Relaxed crystal structures

Sr3Ga2ON2 (I4/mmm), relaxed in r2SCAN:
{"group": "I4/mmm", "cell": {"a": 3.766, "c": 20.605}, "sites": [["Sr", "2a", 0, 0, 0], ["Sr", "4e", 0, 0, 0.3789], ["Ga", "4e", 0, 0, 0.2193], ["N", "4e", 0, 0, 0.1298], ["O", "2b", 0, 0, 0.5]]}

Sr3Ga2N2H (I4/mmm), relaxed in r2SCAN:
{"group": "I4/mmm", "cell": {"a": 3.858, "c": 20.224}, "sites": [["Sr", "2a", 0, 0, 0], ["Sr", "4e", 0, 0, 0.3698], ["Ga", "4e", 0, 0, 0.2186], ["N", "4e", 0, 0, 0.1241], ["H", "2b", 0, 0, 0.5]]}

Sr2LaGa2N3 (I4/mmm), relaxed in r2SCAN:
{"group": "I4/mmm", "cell": {"a": 3.787, "c": 20.687}, "sites": [["La", "2a", 0, 0, 0], ["Sr", "4e", 0, 0, 0.3765], ["Ga", "4e", 0, 0, 0.2188], ["N", "4e", 0, 0, 0.1296], ["N", "2b", 0, 0, 0.5]]}

Sr2AcGa2N3 (I4/mmm), relaxed in r2SCAN:
{"group": "I4/mmm", "cell": {"a": 3.848, "c": 20.89}, "sites": [["Ac", "2a", 0, 0, 0], ["Sr", "4e", 0, 0, 0.3745], ["Ga", "4e", 0, 0, 0.2192], ["N", "4e", 0, 0, 0.1308], ["N", "2b", 0, 0, 0.5]]}

SrGaN (Cmcm), relaxed in r2SCAN:
{"group": "Cmcm", "cell": {"a": 3.812, "b": 15.468, "c": 3.963}, "sites": [["Sr", "4c", 0, 0.3299, 0.25], ["Ga", "4c", 0, 0.0479, 0.25], ["N", "4c", 0, 0.1658, 0.25]]}

Sr2Ga2S (R-3m), relaxed in r2SCAN:
{"group": "R-3m", "cell": {"a": 4.292, "c": 24.886}, "sites": [["Sr", "6c", 0, 0, 0.4038], ["Ga", "6c", 0, 0, 0.168], ["S", "3a", 0, 0, 0]]}

Sr2Ga2I (R-3m), relaxed in r2SCAN:
{"group": "R-3m", "cell": {"a": 4.427, "c": 27.15}, "sites": [["Sr", "6c", 0, 0, 0.4218], ["Ga", "6c", 0, 0, 0.1728], ["I", "3a", 0, 0, 0]]}

Sr2ZnGaS (R3m), relaxed in r2SCAN:
{"group": "R3m", "cell": {"a": 4.266, "c": 25.22}, "sites": [["Sr", "3a", 0, 0, 0.404], ["Sr", "3a", 0, 0, 0.5971], ["Ga", "3a", 0, 0, 0.1685], ["Zn", "3a", 0, 0, 0.8326], ["S", "3a", 0, 0, 0.0003]]}

Sr2AgGaI (R3m), relaxed in PBEsol:
{"group": "R3m", "cell": {"a": 4.503, "c": 26.41}, "sites": [["Sr", "3a", 0, 0, 0.419], ["Sr", "3a", 0, 0, 0.5719], ["Ga", "3a", 0, 0, 0.1633], ["Ag", "3a", 0, 0, 0.8274], ["I", "3a", 0, 0, 0.9949]]}
